Relaxed structures: amorphous SiO2/HfO2 with an oxide layer of 50% Ti and 50% W

Each slab has the added oxide between SiO2 below and HfO2 above. Learned potentials melted, quenched and relaxed it. DFT then relaxed only its middle, for up to 12 steps.

A slab (Hf24O116Si24Ti4W4), relaxed in r2SCAN:
172
Lattice="10.5 0 0 0 10.5 0 0 0 30" pbc="T T F"
O 6.88 1.986 5.371
O 9.453 3.037 5.361
O 0.9 5.006 5.464
O 8.8 5.603 5.585
O 7.811 8.13 5.606
O 8.746 0.333 5.744
O 3.539 5.602 5.762
Si 8.409 1.913 5.947
O 6.226 5.941 5.864
O 4.389 0.881 6.023
Si 9.922 4.499 5.981
O 1.839 7.519 5.975
O 4.967 3.49 6.07
Si 2.026 5.938 6.228
Si 7.684 6.596 6.207
Si 5.539 1.998 6.294
O 10.185 8.838 6.293
O 2.057 10.131 6.275
Si 4.941 5.082 6.38
Si 8.664 9.329 6.354
Si 1.22 8.806 6.718
Si 3.386 0.126 7.065
O 8.416 2.32 7.518
O 10.035 4.465 7.609
O 5.978 1.661 7.839
O 1.813 5.718 7.829
O 7.998 6.759 7.822
O 3.985 9.291 7.75
O 8.048 9.364 7.874
O 4.933 5.23 7.984
O 3.024 1.074 8.308
O 1.264 8.725 8.339
O 1.68 3.224 8.407
Si 0.859 4.606 8.524
O 5.887 7.891 8.533
Si 7.259 2.281 8.633
Si 7.469 8.053 8.674
Si 4.512 8.521 9.052
Si 2.737 2.363 9.225
O 6.724 3.684 9.221
Si 5.234 4.325 9.289
O 4.106 3.175 9.472
O 3.598 7.324 9.677
O 10.196 10.396 9.729
Si 0.911 9.297 9.808
O 7.968 1.463 9.868
O 0.37 5.018 10.015
O 8.098 7.924 10.113
O 4.755 9.524 10.323
O 1.815 2.055 10.521
O 5.185 5.35 10.531
O 2.215 9.918 10.542
Si 9.058 0.582 10.679
O 0.439 8.092 10.756
Si 3.888 6.257 10.878
O 2.664 5.236 11.063
Si 3.622 10.156 11.304
O 4.005 1.22 11.541
Si 1.108 5.107 11.465
Si 7.981 8.402 11.64
O 8.239 10.01 11.577
O 9.97 1.431 11.794
Si 0.946 2.178 11.848
O 0.776 3.726 12.241
O 6.572 7.878 12.151
O 4.163 6.994 12.281
Si 0.192 7.795 12.337
O 0.751 6.284 12.507
O 9.09 7.702 12.558
O 3.519 9.637 12.865
O 1.677 1.376 13.062
Si 5.543 7.132 13.135
Ti 3.752 1.663 13.31
O 0.737 8.977 13.277
O 4.003 3.387 13.517
O 5.911 5.67 13.713
O 5.29 0.728 13.915
Hf 0.233 0.2 14.192
O 5.367 8.17 14.349
Ti 4.486 9.732 14.441
O 8.729 10.45 14.457
Ti 4.896 4.522 14.731
O 3.198 0.923 15.196
O 0.534 1.58 15.569
O 8.166 7.822 15.629
O 6.016 3.475 15.715
O 4.122 5.613 15.927
W 8.627 9.519 16.046
O -0.001 9.574 15.969
O 3.255 3.331 16.217
O 6.65 9.87 16.247
O 4.009 9.285 16.302
W 3.382 1.657 16.883
O 8.117 5.039 16.939
Ti 6.798 3.893 17.296
O 8.707 0.406 17.398
Hf 0.127 1.036 17.401
O 4.963 1.071 17.369
Hf 7.693 6.877 17.484
O 5.825 7.631 17.514
W 5.37 9.379 17.474
Hf 3.564 4.823 17.684
O 2.174 0.63 17.834
O 1.739 5.616 17.852
O 8.799 8.485 17.915
O 1.745 8.384 18.088
O 5.58 4.941 18.25
O 0.205 2.676 18.386
O 7.185 2.652 18.524
O 3.31 2.906 18.605
O 4.109 9.371 18.945
O 6.65 9.861 18.964
W 1.804 6.987 19.098
O 0.179 10.19 19.095
O 3.646 6.52 19.22
O 7.496 6.37 19.432
Hf 8.759 9.834 19.541
O 0.121 6.489 19.686
Hf 2.108 10.062 19.756
O 8.974 1.351 20.348
Hf 0.051 2.758 20.33
Hf 5.461 6.002 20.261
Hf 7.48 2.732 20.427
O 3.739 0.725 20.546
Hf 5.325 9.915 20.53
O 9.101 4.134 20.556
O 4.206 4.45 20.63
Hf 3.259 2.818 20.691
O 1.938 8.214 20.679
Hf 8.997 6.295 20.763
O 8.83 8.295 20.753
O 1.388 1.222 20.882
O 1.55 4.021 20.884
O 5.856 7.949 20.941
O 6.44 1.052 21.008
O 6.664 4.535 21.043
O 5.145 2.735 22.6
O 10.394 2.73 22.591
O 5.145 6.235 22.599
O 10.393 6.233 22.592
O 5.146 9.737 22.599
O 10.396 9.735 22.596
O 2.425 2.736 22.787
O 7.674 2.737 22.793
O 2.425 6.234 22.791
O 7.674 6.238 22.799
O 2.426 9.734 22.79
O 7.676 9.739 22.794
Hf 1.311 0.984 23.073
Hf 6.56 0.988 23.083
Hf 1.312 4.483 23.073
Hf 6.562 4.487 23.084
Hf 1.312 7.984 23.075
Hf 6.563 7.989 23.082
Hf 3.896 2.734 24.182
Hf 9.15 2.735 24.18
Hf 3.899 6.234 24.183
Hf 9.152 6.235 24.183
Hf 3.898 9.734 24.182
Hf 9.15 9.737 24.182
O 10.448 4.483 24.548
O 2.753 0.987 24.598
O 5.196 0.985 24.559
O 8.005 0.988 24.607
O 10.448 0.985 24.552
O 2.753 4.484 24.604
O 5.197 4.486 24.558
O 8.007 4.486 24.609
O 2.754 7.985 24.605
O 5.196 7.984 24.555
O 8.006 7.991 24.609
O 10.448 7.98 24.551

A slab (Hf24O116Si24Ti4W4), relaxed in r2SCAN:
172
Lattice="10.5 0 0 0 10.5 0 0 0 30" pbc="T T F"
O 8.882 0.385 5.052
O 0.942 1.291 5.145
O 3.593 0.827 5.279
O 0.524 9.231 5.274
O 6.196 0.616 5.364
O 0.556 6.672 5.506
Si 10.387 0.167 5.632
O 7.774 2.646 5.845
O 2.601 3.229 5.787
Si 7.65 1.052 5.898
Si 2.325 1.642 5.888
O 9.667 4.363 6.003
O 2.803 8.039 6.011
Si 1.197 8.036 6.127
O 5.389 7.23 6.194
Si 4.857 0.524 6.263
O 7.023 5.058 6.268
Si 8.195 3.984 6.624
O 4.294 5.002 6.599
Si 0.125 5.529 6.573
Si 5.708 5.776 6.856
Si 4.173 8.086 6.872
Si 2.924 4.26 7.002
O 4.696 9.592 6.964
O 10.269 0.291 7.242
O 1.544 5.079 7.233
O 7.701 0.554 7.45
O 2.305 1.253 7.491
O 4.858 1.587 7.52
O 9.619 6.216 7.667
O 0.794 8.129 7.724
O 8.791 8.791 8.146
O 8.339 3.732 8.221
Si 8.999 10.402 8.152
Si 3.509 1.893 8.398
O 3.242 3.494 8.407
O 5.988 5.991 8.443
O 3.883 7.493 8.365
Si 9.894 7.629 8.403
Si 4.904 6.758 9.404
O 9.158 0.456 9.646
Si 8.599 3.845 9.805
O 3.699 1.298 9.881
O 9.892 7.357 9.982
O 10.159 3.688 10.257
O 5.601 7.88 10.345
O 8.181 5.297 10.405
O 4.174 5.678 10.37
O 7.805 2.6 10.495
Si 8.558 1.214 10.947
O 1.726 2.42 11.047
Si 8.946 6.585 11.038
Si 3.218 1.915 11.296
Si 0.291 2.899 11.544
O 4.147 3.236 11.616
O 7.593 0.234 11.745
O 7.816 7.502 11.704
Si 6.212 7.692 11.843
O 9.82 1.646 11.872
W 4.129 5.01 12.189
O 10.008 6.242 12.211
O 5.502 6.347 12.431
O 3.246 0.822 12.47
O 2.475 5.468 12.464
O 6.029 8.978 12.803
O 0.468 3.79 12.88
Si 7.031 10.232 13.183
Ti 0.492 5.516 13.452
Si 2.732 0.373 13.945
O 6.239 0.94 13.898
O 4.546 4.501 13.905
O 2.505 9.261 13.961
O 8.184 9.794 14.225
O 1.336 1.136 14.313
O 1.409 6.869 14.376
O 4.053 7.163 14.604
O 9.538 5.263 14.725
Si 2.62 7.871 14.758
O 3.781 0.777 15.072
O 6.766 5.733 15.104
Hf 4.743 5.657 15.595
Hf 5.575 1.219 15.713
Si 0.719 1.573 15.749
O 9.722 1.052 15.936
W 8.339 5.979 15.882
O 8.41 7.716 15.998
O 0.858 3.139 16.102
O 0.086 8.955 16.129
Hf 8.666 9.904 16.135
O 6.574 2.882 16.293
O 2.577 8.046 16.419
O 3.348 4.676 16.521
O 6.527 10.159 16.513
O 0.274 6.126 16.796
O 1.716 0.779 16.876
Hf 1.581 4.491 17.32
W 0.835 7.819 17.267
O 4.313 1.573 17.538
O 7.903 5.328 17.517
O 4.935 6.688 17.497
Ti 7.135 3.15 17.996
O 4.255 9.699 18.148
O 8.353 10.423 18.198
W 2.878 0.613 18.269
O 2.122 6.503 18.496
O 7.513 7.918 18.5
O 1.976 9.159 18.518
O 2.598 2.69 18.57
O 8.811 2.948 18.571
Ti 3.645 7.856 18.587
O 10.213 8.099 18.592
Hf 6.398 9.712 18.598
O 5.879 4.328 18.828
O 6.396 1.618 18.851
Ti 6.36 6.497 18.855
O 0.752 4.255 19.114
Hf 4.564 2.844 19.413
O 5.28 7.922 19.536
O 1.516 0.778 19.631
Hf 8.57 0.99 20.011
O 9.692 5.995 19.958
O 3.847 1.037 20.104
Hf 8.911 7.847 20.221
Hf 1.548 2.789 20.414
Hf 9.284 4.053 20.383
O 3.259 4.269 20.397
O 2.942 7.896 20.433
O 9.789 9.849 20.436
Hf 1.31 6.006 20.472
O 7.195 6.336 20.506
Hf 1.246 9.402 20.534
O 7.131 9.883 20.491
O 10.152 2.163 20.564
O 7.601 2.784 20.76
O 0.405 7.704 21.115
O 0.617 4.369 21.459
O 4.991 2.725 21.577
O 4.912 6.171 21.798
O 4.86 9.655 21.877
O 8.322 0.859 22.233
O 8.389 4.588 22.212
O 8.325 7.97 22.199
O 2.356 9.842 22.222
Hf 4.012 0.914 22.314
O 2.506 2.538 22.276
Hf 3.979 4.473 22.342
O 2.469 6.143 22.302
Hf 3.974 7.888 22.298
Hf 6.859 2.685 22.591
Hf 6.858 6.189 22.59
Hf 6.859 9.686 22.594
O 5.968 0.936 23.216
O 10.444 2.676 23.247
O 5.97 4.437 23.209
O 10.443 6.182 23.25
O 5.968 7.936 23.218
O 10.442 9.68 23.259
Hf 9.38 0.934 23.963
Hf 9.382 4.435 23.951
Hf 9.38 7.935 23.959
O 3.021 0.932 24.137
O 3.023 4.436 24.135
O 3.025 7.935 24.147
Hf 1.694 2.681 24.184
Hf 1.695 6.183 24.186
Hf 1.695 9.68 24.189
O 8.166 2.684 24.31
O 8.164 6.179 24.306
O 8.164 9.68 24.316
O 0.655 0.935 25.032
O 0.655 4.43 25.023
O 0.654 7.929 25.031

A slab (Hf24O116Si24Ti4W4), relaxed in r2SCAN:
172
Lattice="10.5 0 0 0 10.5 0 0 0 30" pbc="T T F"
O 8.595 2.858 5.257
O 0.786 3.398 5.433
O 10.207 0.818 5.521
O 5.875 2.416 5.578
O 2.65 5.409 5.596
O 3.262 2.797 5.732
O 3.583 8.041 5.805
O 1.741 9.798 5.797
Si 10.053 2.413 5.859
O 4.184 0.282 6.017
Si 2.167 3.931 6.137
Si 7.246 3.088 6.158
O 9.866 8.601 6.215
Si 4.482 1.883 6.262
Si 0.245 10.005 6.331
O 7.181 4.684 6.441
O 5.073 6.066 6.369
Si 3.532 6.531 6.409
O 7.477 7.368 6.407
Si 3.209 9.513 6.393
Si 6.567 6.095 6.944
Si 8.673 8.107 7.239
O 10.048 2.59 7.469
O 7.49 2.323 7.567
O 2.063 4.099 7.771
O 4.572 2.184 7.852
O 2.935 6.519 7.93
O 0.291 10.341 7.922
O 3.147 9.309 7.995
O 8.343 9.506 8.034
Si 8.811 2.454 8.489
O 8.938 7.068 8.509
O 6.499 6.269 8.565
O 5.518 10.275 8.714
Si 2.335 5.307 8.842
Si 9.527 10.202 8.931
Si 4.998 1.298 9.123
Si 4.079 9.659 9.265
O 9.001 1.15 9.414
O 8.779 3.753 9.408
Si 7.674 6.802 9.556
O 0.986 5.714 9.658
O 3.681 0.642 9.913
O 3.433 4.931 9.977
O 5.991 2.136 10.059
O 10.03 9.384 10.208
O 7.349 8.214 10.288
O 4.184 8.456 10.325
O 7.808 5.687 10.732
Si 8.541 4.24 10.922
Si 0.588 5.773 11.248
O 7.231 0.246 11.43
Si 6.687 1.784 11.487
O 9.962 4.645 11.594
Si 3.421 5.102 11.599
O 0.118 7.27 11.641
Si 7.308 9.126 11.639
O 7.755 3.025 11.709
Si 10.218 8.833 11.71
Si 4.471 8.049 11.892
O 4.329 6.421 12.009
O 1.917 5.435 12.096
O 3.801 3.634 12.172
O 5.943 8.591 12.366
O 8.738 8.918 12.418
O 0.893 9.748 12.392
O 5.54 1.748 12.622
O 3.362 8.871 12.75
O 2.962 1.045 12.959
Si 4.071 2.286 13.053
Si 2.319 10.045 13.138
O 4.195 2.818 14.565
O 1.933 9.816 14.737
O 0.521 4.562 15.188
O 5.057 8.069 15.355
O 6.383 4.549 15.563
O 10.415 8.002 15.686
O 5.072 0.386 15.984
Ti 4.73 3.468 16.147
W 1.412 8.828 16.212
O 7.629 9.018 16.338
W 5.822 9.263 16.304
O 2.521 7.49 16.44
O 3.781 4.932 16.575
O 8.808 3.561 16.688
W 10.493 4.499 16.796
O 8.941 5.912 16.924
O 3.632 2.3 17.119
W 7.33 4.664 17.072
O 2.436 9.953 17.432
O 0.863 3.102 17.514
O 6.16 3.14 17.499
Hf 9.039 7.917 17.467
O 0.953 5.913 17.619
O 6.581 6.278 17.619
Ti 3.847 0.683 17.684
Ti 2.91 5.956 17.74
O 0.145 9.258 17.683
O 5.18 9.279 17.991
O 4.021 6.718 18.903
O 7.801 8.495 19.02
O 7.564 4.416 19.1
O 2.405 1.119 19.215
O 4.952 1.059 19.215
O 2.32 4.701 19.226
O 9.882 7.279 19.224
O 7.504 1.045 19.368
O 10.379 1.077 19.434
O 5.055 4.423 19.516
O 10.275 4.518 19.474
O 1.818 7.834 19.462
Hf 1.173 9.906 19.451
Hf 1.024 2.8 19.614
Hf 6.311 2.754 19.648
Hf 6.055 6.228 19.631
Ti 0.895 6.189 19.847
Hf 6.344 9.848 19.806
O 5.48 8.074 20.235
Hf 3.504 7.784 20.813
Hf 8.917 1.039 20.865
Hf 3.672 1.051 20.942
Hf 3.601 4.5 20.924
Hf 8.854 4.544 20.897
O 7.678 6.289 20.917
Hf 8.866 8.014 20.858
O 2.687 9.711 20.865
O 2.448 2.796 21.086
O 7.746 2.832 21.105
O 10.365 9.603 21.1
O 2.319 6.151 21.225
O 7.827 9.775 21.227
O 5.022 2.691 21.326
O 10.257 2.779 21.331
O 4.881 6.097 21.417
O 10.231 6.252 21.396
O 5.171 10.205 21.404
O 3.86 1.009 23.019
O 9.11 1.015 23.013
O 3.856 4.512 23.016
O 9.105 4.514 23.014
O 3.858 8.012 23.019
O 9.108 8.006 23.016
O 1.135 1.007 23.215
O 6.387 1.009 23.205
O 1.133 4.509 23.219
O 6.383 4.509 23.206
O 1.135 8.003 23.217
O 6.385 8.009 23.207
Hf 0.021 2.758 23.5
Hf 5.269 2.758 23.497
Hf 0.019 6.256 23.506
Hf 5.269 6.259 23.496
Hf 0.022 9.756 23.5
Hf 5.269 9.759 23.5
Hf 2.607 1.006 24.604
Hf 7.857 1.009 24.596
Hf 2.607 4.506 24.605
Hf 7.853 4.508 24.598
Hf 2.607 8.005 24.606
Hf 7.854 8.007 24.598
O 1.458 2.757 25.031
O 3.9 2.758 24.97
O 6.706 2.759 25.023
O 9.148 2.761 24.969
O 1.46 6.256 25.037
O 3.903 6.259 24.973
O 6.707 6.259 25.022
O 9.148 6.258 24.978
O 1.458 9.755 25.029
O 3.9 9.761 24.976
O 6.708 9.759 25.024
O 9.148 9.761 24.966

A slab (Hf24O116Si24Ti4W4), relaxed in r2SCAN:
172
Lattice="10.5 0 0 0 10.5 0 0 0 30" pbc="T T F"
O 2.804 2.815 5.375
O 8.186 3.61 5.357
O 5.684 2.677 5.523
O 4.209 0.537 5.586
O 9.304 6.249 5.613
O 7.726 0.898 5.741
O 0.268 4.088 5.697
O 0.856 7.983 5.798
Si 4.201 2.12 5.948
Si 7.235 2.443 6.031
Si 9.264 4.665 6.03
O 8.827 8.846 6.04
O 6.186 9.282 6.019
O 3.549 8.567 6.106
Si 1.425 3.113 6.267
Si 9.853 7.605 6.349
Si 4.667 9.713 6.407
Si 7.643 9.903 6.432
O 0.707 1.694 6.661
Si 2.077 8.446 6.782
O 1.689 9.894 7.386
O 4.124 2.274 7.554
O 8.797 4.752 7.585
O 7.365 2.613 7.654
O 1.978 3.761 7.652
Si 0.971 0.713 7.944
O 2.145 7.383 8.014
O 10.065 7.369 7.976
O 4.688 10.034 7.996
O 7.71 10.076 8.043
Si 2.926 2.761 8.521
Si 7.881 3.848 8.571
O 10.11 0.345 8.707
Si 8.569 0.826 8.997
O 1.993 1.491 8.951
Si 0.854 7.152 8.979
O 8.729 2.521 9.356
Si 4.552 10.002 9.595
O 3.495 3.598 9.734
O 7.186 4.77 9.658
O 0.84 5.765 9.884
O 3.031 9.641 9.975
O 0.822 8.323 10.09
O 5.545 8.894 10.234
O 7.921 0.29 10.345
O 4.843 0.964 10.27
Si 1.758 9.354 10.892
O 5.101 5.161 11.086
Si 6.683 5.341 11.112
Si 3.86 4.166 11.183
O 0.805 0.104 11.285
O 6.964 6.92 11.263
Si 1.107 5.386 11.476
Si 6.169 8.292 11.608
O 2.686 5.111 11.722
Si 4.899 1.412 11.844
Si 7.636 0.33 11.906
O 4.244 2.87 12.082
O 0.468 3.998 12.068
O 6.463 1.393 12.283
O 2.324 8.767 12.308
O 7.205 9.326 12.297
O 7.308 4.529 12.364
O 0.594 6.619 12.375
O 8.981 0.769 12.632
Si 0.022 0.309 12.698
O 4.089 0.316 12.727
O 4.977 8.127 12.696
O 0.747 1.603 13.363
Si 0.278 3.152 13.451
Ti 3.817 9.243 13.544
O 10.476 9.377 13.454
Ti 1.031 7.891 13.601
O 9.188 3.228 13.719
W 7.607 4.082 14.201
O 2.937 7.234 14.155
O 6.136 3.275 14.671
O 1.056 3.685 14.787
O 7.579 5.739 14.81
O 2.2 9.553 14.887
O 0.481 7.03 15.061
O 5.004 9.621 15.072
O 5.218 6.739 15.54
W 3.477 6.731 15.782
O 3.471 2.623 15.937
O 8.23 3.469 16.034
O 2.849 5.148 16.244
W 1.929 3.141 16.383
O 8.815 7.327 16.515
Hf 7.003 6.693 16.645
Si 10.383 6.989 16.573
Ti 1.905 9.775 16.635
O 3.511 0.301 16.794
O 6.207 1.145 16.768
O 1.123 1.466 16.79
W 5.184 10.204 16.788
Ti 6.775 3.13 16.946
O 3.18 8.13 16.872
O 6.121 4.869 17.098
O 0.282 5.53 17.136
O 0.597 8.41 17.172
O 6.234 8.607 17.207
O 1.904 3.546 18.172
O 7.334 3.281 18.654
O 7.16 6.619 18.739
O 1.944 10.086 18.679
O 4.83 9.958 18.771
O 4.646 3.369 18.9
Hf 0.602 1.414 19.028
O 10.035 3.157 19.011
O 4.642 6.611 19.024
O 9.887 10.27 18.969
Hf 0.625 5.068 19.132
O 1.84 6.764 19.059
O 9.86 6.837 19.061
Hf 5.908 4.854 19.256
Hf 5.84 8.239 19.279
Hf 0.717 8.47 19.364
O 2.192 1.555 20.209
Hf 8.544 3.115 20.427
O 7.47 8.597 20.363
Hf 3.429 10.285 20.385
O 7.524 1.389 20.461
Hf 3.501 3.143 20.457
O 2.192 4.779 20.5
Hf 3.226 6.629 20.506
Hf 8.55 6.677 20.488
O 7.422 4.896 20.649
Hf 8.629 10.311 20.567
O 2.236 8.571 20.727
O 10.051 1.441 20.928
O 9.937 5.025 20.885
O 4.715 8.475 20.931
O 4.567 1.39 20.994
O 4.702 4.956 20.979
O 9.95 8.477 20.994
O 3.541 3.202 22.598
O 8.792 3.21 22.601
O 3.546 6.708 22.597
O 8.794 6.706 22.603
O 3.544 10.213 22.602
O 8.796 10.207 22.602
O 0.82 3.208 22.797
O 6.07 3.205 22.795
O 0.822 6.706 22.791
O 6.072 6.708 22.799
O 0.821 10.207 22.799
O 6.074 10.207 22.793
Hf 4.955 1.456 23.085
Hf 10.207 1.456 23.085
Hf 4.959 4.956 23.081
Hf 10.206 4.957 23.086
Hf 4.96 8.458 23.083
Hf 10.208 8.456 23.086
Hf 2.293 3.205 24.185
Hf 7.54 3.205 24.185
Hf 2.294 6.705 24.18
Hf 7.544 6.706 24.189
Hf 2.294 10.206 24.187
Hf 7.543 10.206 24.185
O 1.145 1.457 24.613
O 3.587 1.458 24.561
O 6.394 1.456 24.612
O 8.835 1.459 24.556
O 1.147 4.959 24.611
O 3.588 4.955 24.551
O 6.396 4.956 24.61
O 8.837 4.958 24.561
O 1.147 8.454 24.612
O 3.588 8.458 24.553
O 6.397 8.46 24.613
O 8.838 8.456 24.559

A slab (Hf24O116Si24Ti4W4), relaxed in r2SCAN:
172
Lattice="10.5 0 0 0 10.5 0 0 0 30" pbc="T T F"
O 7.322 1.73 5.369
O 6.641 9.567 5.448
O 9.236 10.458 5.477
O 7.495 7.1 5.634
O 0.609 8.67 5.593
O 7.77 4.581 5.686
O 1.306 0.767 5.837
Si 7.697 0.242 5.921
O 10.034 6.24 5.9
O 4.83 7.526 6.036
O 2.22 6.694 6.094
Si 0.179 10.134 6.132
Si 6.352 8.117 6.18
O 3.028 2.708 6.307
Si 7.357 3.101 6.275
Si 8.454 5.959 6.277
O 4.219 4.967 6.396
Si 0.727 7.261 6.394
Si 3.73 6.478 6.661
O 5.844 3.1 6.892
Si 1.938 1.7 7.009
Si 4.263 3.494 7.063
O 8.655 2.882 7.204
O 7.672 0.173 7.555
O 0.671 2.4 7.81
O 6.643 8.289 7.763
O 0.143 10.117 7.762
O 8.443 6.073 7.91
O 0.541 7.594 7.995
O 2.887 0.908 8.096
O 3.634 6.554 8.258
Si 9.725 2.888 8.391
Si 7.491 9.409 8.564
O 3.903 3.24 8.656
Si 0.024 8.908 8.843
O 10.012 4.357 9.026
O 8.903 8.755 9.052
Si 3.463 1.831 9.331
Si 9.079 5.644 9.352
O 9.093 1.993 9.609
O 6.618 9.76 9.83
Si 3.767 6.455 9.858
O 4.592 0.954 10.027
O 7.724 5.529 10.213
O 0.668 9.495 10.208
O 5.024 5.508 10.343
O 10.186 6.354 10.349
O 2.451 2.375 10.431
O 4.093 7.942 10.432
O 2.358 5.927 10.463
Si 5.807 0.251 10.785
Si 8.443 1.627 11.062
Si 6.43 5.771 11.145
O 6.836 1.429 11.157
Si 0.94 5.708 11.215
O 9.099 0.19 11.467
O 0.862 4.114 11.604
Si 0.18 10.328 11.556
O 6.307 7.293 11.719
Si 1.646 2.674 11.778
Si 4.941 8.191 11.804
O 0.789 1.293 11.896
O 5.249 9.777 11.96
O 8.662 2.87 12.069
O 6.684 4.73 12.358
O 0.892 6.619 12.576
O 0.566 9.298 12.729
O 4.003 7.621 12.994
O 2.595 2.774 13.089
Si 7.856 3.858 13.07
Si 0.404 7.884 13.472
O 8.995 4.682 13.855
O 9.426 7.826 14.105
O 7.039 3.02 14.221
O 7.572 9.935 14.334
Ti 3.187 6.973 14.464
O 2.973 5.157 14.598
O 1.463 7.811 14.746
Ti 2.829 3.381 14.784
O 4.587 2.904 15.127
O 6.928 7.215 15.13
O 0.905 3.205 15.197
W 8.079 8.597 15.251
O 0.825 0.305 15.384
Hf 9.7 4.298 15.651
O 4.171 7.559 15.747
W 6.2 3.458 15.84
O 5.621 5.1 16.247
O 10.297 5.99 16.262
W 0.861 1.633 16.45
O 7.923 4.08 16.455
O 2.625 2.284 16.638
O 9.513 8.893 16.552
O 9.644 2.295 16.733
Hf 0.653 7.696 16.783
Hf 5.735 7.208 16.908
O 7.097 8.958 16.916
O 6.435 2.155 17.085
O 2.1 8.993 17.342
O 2.237 6.211 17.391
O 1.042 1.044 18.212
O 4.826 8.55 18.246
Hf 8.094 2.476 18.378
O 4.759 6.197 18.488
O 7.353 7.051 18.526
O 1.644 4.004 18.643
O 10.204 7.67 18.638
Hf 8.423 8.998 18.598
O 8.91 0.461 18.672
O 4.011 3.902 18.691
O 9.346 4.139 18.697
Ti 3.144 9.218 18.741
O 3.917 0.513 18.783
O 6.922 4.152 18.839
Hf 2.81 2.23 18.948
W 2.867 5.567 18.913
Ti 8.02 5.547 19.395
O 2.711 7.475 19.516
O 6.649 1.93 19.812
O 6.769 9.28 19.871
Hf 0.032 0.573 20.102
Hf 5.447 7.495 20.052
O 1.553 9.611 20.057
Hf 5.45 0.388 20.173
Hf 0.223 3.965 20.165
Hf 5.44 3.98 20.171
O 1.438 5.707 20.282
Hf 0.761 7.753 20.331
O 1.414 2.184 20.409
O 9.368 2.288 20.547
O 4.184 2.258 20.627
O 6.645 5.781 20.624
O 9.529 9.205 20.574
O 4.07 5.594 20.662
O 9.389 5.706 20.662
O 4.274 9.168 20.675
O 0.061 0.477 22.284
O 5.311 0.477 22.273
O 0.06 3.975 22.28
O 5.308 3.98 22.274
O 0.062 7.481 22.279
O 5.31 7.476 22.272
O 2.783 0.481 22.466
O 8.036 0.478 22.474
O 2.779 3.978 22.465
O 8.034 3.979 22.473
O 2.784 7.478 22.473
O 8.032 7.481 22.468
Hf 3.899 2.23 22.753
Hf 9.151 2.229 22.765
Hf 3.897 5.727 22.755
Hf 9.147 5.731 22.759
Hf 3.899 9.23 22.753
Hf 9.151 9.228 22.764
Hf 1.318 0.477 23.865
Hf 6.563 0.476 23.86
Hf 1.313 3.976 23.863
Hf 6.56 3.978 23.86
Hf 1.313 7.478 23.864
Hf 6.56 7.477 23.858
O 0.019 2.229 24.241
O 5.267 2.231 24.227
O 0.015 5.732 24.232
O 5.263 5.729 24.23
O 0.021 9.227 24.239
O 5.267 9.229 24.227
O 2.463 2.228 24.282
O 7.708 2.228 24.286
O 2.458 5.724 24.284
O 7.705 5.731 24.283
O 2.463 9.231 24.283
O 7.709 9.226 24.286
